Relaxed crystal structures

MoPd12 (Im-3), relaxed in r2SCAN:
{"group": "Im-3", "cell": {"a": 7.385}, "sites": [["Mo", "2a", 0, 0, 0], ["Pd", "24g", 0, 0.1837, 0.3075]]}
